Relaxed structures from a DFT study of SiH3Cl adsorbed on Si-terminated CoSi2(111) precovered with 5.4 SiCl per nm²

They can include metastable forms and reference structures, such as a clean host or a free molecule. Learned potentials proposed many of the starting structures, and made any amorphous part.

A slab (Cl7Co36H3Si79), relaxed in rev-vdW-DF2 with the first 54 atoms held:
125
Lattice="11.3475 0 0 -5.6737 9.8272 0 0 0 30" pbc="T T F"
Si 0 2.184 6
Si 3.783 2.184 6
Si 7.565 2.184 6
Si -1.891 5.46 6
Si 1.891 5.46 6
Si 5.674 5.46 6
Si -3.782 8.735 6
Si 0 8.735 6
Si 3.783 8.735 6
Co 1.891 1.092 6.772
Co 5.674 1.092 6.772
Co 9.456 1.092 6.772
Co 0 4.368 6.772
Co 3.783 4.368 6.772
Co 7.565 4.368 6.772
Co -1.891 7.643 6.772
Co 1.891 7.643 6.772
Co 5.674 7.643 6.772
Si 0 0 7.544
Si 3.783 0 7.544
Si 7.565 0 7.544
Si -1.891 3.276 7.544
Si 1.891 3.276 7.544
Si 5.674 3.276 7.544
Si -3.783 6.552 7.544
Si 0 6.552 7.544
Si 3.783 6.552 7.544
Si 1.891 1.092 9.088
Si 5.674 1.092 9.088
Si 9.456 1.092 9.088
Si 0 4.368 9.088
Si 3.783 4.368 9.088
Si 7.565 4.368 9.088
Si -1.891 7.643 9.088
Si 1.891 7.643 9.088
Si 5.674 7.643 9.088
Co 0 0 9.861
Co 3.783 0 9.861
Co 7.565 0 9.861
Co -1.891 3.276 9.861
Co 1.891 3.276 9.861
Co 5.674 3.276 9.861
Co -3.783 6.552 9.861
Co 0 6.552 9.861
Co 3.783 6.552 9.861
Si 0 2.184 10.633
Si 3.783 2.184 10.633
Si 7.565 2.184 10.633
Si -1.891 5.46 10.633
Si 1.891 5.46 10.633
Si 5.674 5.46 10.633
Si -3.782 8.735 10.633
Si 0 8.735 10.633
Si 3.783 8.735 10.633
Si 3.785 0.005 12.181
Si 1.897 3.273 12.178
Si 5.67 3.272 12.18
Si 9.458 3.266 12.183
Si 0.009 6.555 12.183
Si 3.786 6.552 12.173
Si 7.562 6.553 12.182
Si 1.894 9.825 12.171
Si 5.675 9.823 12.174
Co 0.003 2.173 12.949
Co -1.888 5.458 12.92
Co 5.671 5.459 12.949
Co -3.783 8.739 12.949
Co 3.785 2.183 12.978
Co 7.563 2.175 12.953
Co 1.902 5.463 12.951
Co 0.007 8.741 12.954
Co 3.783 8.734 12.958
Si 1.89 1.091 13.73
Si 5.674 1.091 13.738
Si 9.454 1.09 13.721
Si -0.002 4.369 13.7
Si 3.783 4.37 13.731
Si 7.567 4.369 13.704
Si -1.891 7.641 13.705
Si 1.892 7.646 13.725
Si 5.67 7.646 13.716
Si -0.023 2.2 15.227
Si 7.568 2.2 15.23
Si -1.9 5.464 15.205
Si 1.864 5.472 15.229
Si 5.682 5.472 15.228
Si -3.788 8.723 15.228
Si -0.013 8.724 15.232
Si 3.771 8.741 15.229
Si 3.772 2.191 15.255
Co -0.02 4.377 16.021
Co 7.565 4.38 16.029
Co -1.902 7.635 16.031
Co 1.873 1.092 16.118
Co 5.669 1.094 16.127
Co 9.445 1.112 16.111
Co 3.773 4.386 16.118
Co 1.866 7.643 16.122
Co 5.674 7.645 16.108
Si 0.024 0.029 16.677
Si 7.52 0.028 16.682
Si -1.901 3.333 16.678
Si 1.795 3.332 16.728
Si 5.75 3.334 16.732
Si -3.751 6.532 16.681
Si -0.057 6.528 16.683
Si 3.772 6.519 16.678
Si -1.903 9.73 16.733
Si 9.447 0.374 18.216
Si 2.515 1.471 18.21
Si 5.013 1.474 18.214
Si 3.766 3.64 18.21
Si 2.524 8.026 18.219
Si 5.027 8.022 18.21
H -1.996 8.147 19.919
Cl -1.349 5.321 19.958
Cl 5.762 1.047 20.087
Cl 1.762 1.055 20.083
Cl 9.448 1.291 20.058
Cl 3.759 4.496 20.082
Cl 1.784 7.587 20.091
Cl 5.797 7.562 20.066
Si -1.825 7.084 20.947
H -3.083 6.858 21.704
H -0.717 7.413 21.88

A slab (Cl7Co36H3Si79), relaxed in rev-vdW-DF2 with the first 54 atoms held:
125
Lattice="11.3475 0 0 -5.6737 9.8272 0 0 0 30" pbc="T T F"
Si 0 2.184 6
Si 3.783 2.184 6
Si 7.565 2.184 6
Si -1.891 5.46 6
Si 1.891 5.46 6
Si 5.674 5.46 6
Si -3.782 8.735 6
Si 0 8.735 6
Si 3.783 8.735 6
Co 1.891 1.092 6.772
Co 5.674 1.092 6.772
Co 9.456 1.092 6.772
Co 0 4.368 6.772
Co 3.783 4.368 6.772
Co 7.565 4.368 6.772
Co -1.891 7.643 6.772
Co 1.891 7.643 6.772
Co 5.674 7.643 6.772
Si 0 0 7.544
Si 3.783 0 7.544
Si 7.565 0 7.544
Si -1.891 3.276 7.544
Si 1.891 3.276 7.544
Si 5.674 3.276 7.544
Si -3.783 6.552 7.544
Si 0 6.552 7.544
Si 3.783 6.552 7.544
Si 1.891 1.092 9.088
Si 5.674 1.092 9.088
Si 9.456 1.092 9.088
Si 0 4.368 9.088
Si 3.783 4.368 9.088
Si 7.565 4.368 9.088
Si -1.891 7.643 9.088
Si 1.891 7.643 9.088
Si 5.674 7.643 9.088
Co 0 0 9.861
Co 3.783 0 9.861
Co 7.565 0 9.861
Co -1.891 3.276 9.861
Co 1.891 3.276 9.861
Co 5.674 3.276 9.861
Co -3.783 6.552 9.861
Co 0 6.552 9.861
Co 3.783 6.552 9.861
Si 0 2.184 10.633
Si 3.783 2.184 10.633
Si 7.565 2.184 10.633
Si -1.891 5.46 10.633
Si 1.891 5.46 10.633
Si 5.674 5.46 10.633
Si -3.782 8.735 10.633
Si 0 8.735 10.633
Si 3.783 8.735 10.633
Si -1.882 3.279 12.182
Si 1.893 3.276 12.174
Si 5.67 3.278 12.182
Si -3.781 6.557 12.18
Si 0.003 6.551 12.171
Si 3.782 6.55 12.174
Si -5.67 9.823 12.179
Si -1.895 9.822 12.18
Si 1.893 9.818 12.182
Co 3.779 2.182 12.948
Co 7.569 2.182 12.919
Co 5.671 5.464 12.948
Co 0.009 2.185 12.951
Co -1.884 5.466 12.951
Co 1.892 5.46 12.958
Co -3.781 8.733 12.978
Co 0 8.726 12.954
Co 3.784 8.726 12.954
Si 1.891 1.093 13.73
Si 5.676 1.093 13.703
Si 9.454 1.093 13.706
Si 0.001 4.37 13.721
Si 3.778 4.37 13.716
Si 7.564 4.366 13.7
Si -1.891 7.643 13.736
Si 1.889 7.641 13.727
Si 5.671 7.643 13.732
Si -0.026 2.194 15.229
Si 3.789 2.195 15.227
Si 7.556 2.189 15.203
Si 5.665 5.449 15.226
Si -1.904 5.451 15.228
Si 1.88 5.467 15.23
Si 0.004 8.752 15.233
Si 3.756 8.753 15.233
Si -3.794 8.74 15.255
Co 5.675 1.107 16.026
Co 9.434 1.105 16.033
Co 7.552 4.364 16.021
Co 1.881 1.107 16.117
Co -0.023 4.368 16.111
Co 3.78 4.367 16.106
Co -1.895 7.645 16.124
Co 5.652 7.643 16.12
Co 1.878 7.662 16.125
Si 3.86 0.058 16.73
Si 7.552 0.056 16.684
Si 11.252 0.055 16.731
Si 1.879 3.24 16.679
Si 5.703 3.26 16.674
Si 9.402 3.261 16.669
Si 7.553 6.457 16.731
Si -0.047 6.576 16.683
Si 3.804 6.575 16.682
Si 1.88 0.363 18.21
Si 0.621 4.733 18.216
Si 3.138 4.733 18.215
Si 1.878 6.902 18.227
Si -2.546 8.024 18.213
Si 6.301 8.023 18.211
H 7.855 3.104 19.321
H 8.857 1 20.082
Cl 1.879 1.22 20.082
Cl -0.176 4.266 20.062
Cl 3.922 4.294 20.064
Cl -1.802 7.591 20.082
Cl 5.557 7.6 20.083
Cl 1.893 7.75 20.098
Cl 5.973 1.199 20.439
Si 7.86 2.063 20.386
H 8.126 2.672 21.717

A slab (Cl7Co36H3Si79), relaxed in rev-vdW-DF2 with the first 54 atoms held:
125
Lattice="11.3475 0 0 -5.6737 9.8272 0 0 0 30" pbc="T T F"
Si 0 2.184 6
Si 3.783 2.184 6
Si 7.565 2.184 6
Si -1.891 5.46 6
Si 1.891 5.46 6
Si 5.674 5.46 6
Si -3.782 8.735 6
Si 0 8.735 6
Si 3.783 8.735 6
Co 1.891 1.092 6.772
Co 5.674 1.092 6.772
Co 9.456 1.092 6.772
Co 0 4.368 6.772
Co 3.783 4.368 6.772
Co 7.565 4.368 6.772
Co -1.891 7.643 6.772
Co 1.891 7.643 6.772
Co 5.674 7.643 6.772
Si 0 0 7.544
Si 3.783 0 7.544
Si 7.565 0 7.544
Si -1.891 3.276 7.544
Si 1.891 3.276 7.544
Si 5.674 3.276 7.544
Si -3.783 6.552 7.544
Si 0 6.552 7.544
Si 3.783 6.552 7.544
Si 1.891 1.092 9.088
Si 5.674 1.092 9.088
Si 9.456 1.092 9.088
Si 0 4.368 9.088
Si 3.783 4.368 9.088
Si 7.565 4.368 9.088
Si -1.891 7.643 9.088
Si 1.891 7.643 9.088
Si 5.674 7.643 9.088
Co 0 0 9.861
Co 3.783 0 9.861
Co 7.565 0 9.861
Co -1.891 3.276 9.861
Co 1.891 3.276 9.861
Co 5.674 3.276 9.861
Co -3.783 6.552 9.861
Co 0 6.552 9.861
Co 3.783 6.552 9.861
Si 0 2.184 10.633
Si 3.783 2.184 10.633
Si 7.565 2.184 10.633
Si -1.891 5.46 10.633
Si 1.891 5.46 10.633
Si 5.674 5.46 10.633
Si -3.782 8.735 10.633
Si 0 8.735 10.633
Si 3.783 8.735 10.633
Si 3.785 0.005 12.18
Si 1.897 3.273 12.179
Si 5.671 3.271 12.18
Si 9.457 3.267 12.182
Si 0.008 6.555 12.182
Si 3.786 6.553 12.174
Si 7.561 6.554 12.182
Si 1.894 9.826 12.171
Si 5.674 9.823 12.174
Co 0.002 2.172 12.949
Co -1.89 5.459 12.918
Co 1.902 5.463 12.949
Co 5.671 5.459 12.949
Co -3.783 8.739 12.949
Co 3.786 2.182 12.977
Co 7.564 2.175 12.954
Co 0.007 8.74 12.954
Co 3.783 8.735 12.96
Si 1.889 1.091 13.729
Si 5.675 1.091 13.737
Si 9.454 1.09 13.725
Si -0.003 4.369 13.695
Si 3.783 4.37 13.729
Si 7.566 4.369 13.705
Si -1.892 7.642 13.705
Si 1.892 7.646 13.725
Si 5.67 7.646 13.717
Si -0.025 2.199 15.227
Si 7.569 2.2 15.233
Si -1.902 5.466 15.202
Si 1.865 5.473 15.227
Si 5.681 5.472 15.228
Si -3.789 8.723 15.228
Si -0.012 8.723 15.233
Si 3.771 8.742 15.232
Si 3.773 2.189 15.254
Co -0.021 4.38 16.01
Co 7.565 4.382 16.032
Co -1.903 7.637 16.032
Co 1.872 1.091 16.117
Co 5.672 1.093 16.126
Co 9.446 1.113 16.122
Co 3.774 4.385 16.117
Co 1.868 7.642 16.122
Co 5.673 7.644 16.108
Si 0.025 0.026 16.681
Si 7.522 0.025 16.685
Si -1.9 3.335 16.677
Si 1.794 3.332 16.716
Si 5.749 3.333 16.731
Si -3.751 6.534 16.681
Si -0.056 6.53 16.677
Si 3.772 6.517 16.681
Si -1.902 9.733 16.731
Si 9.448 0.359 18.223
Si 2.512 1.474 18.208
Si 5.012 1.474 18.212
Si 3.761 3.639 18.208
Si 2.522 8.018 18.223
Si 5.033 8.013 18.215
Cl -0.164 4.463 19.817
Cl 1.778 1.033 20.083
Cl 5.749 1.049 20.088
Cl 9.423 1.207 20.1
Cl 3.776 4.495 20.083
Cl 1.776 7.616 20.1
Cl 5.83 7.553 20.058
Si 0.004 4.369 21.883
H 0.06 2.937 22.28
H 1.25 5.075 22.281
H -1.187 5.032 22.476
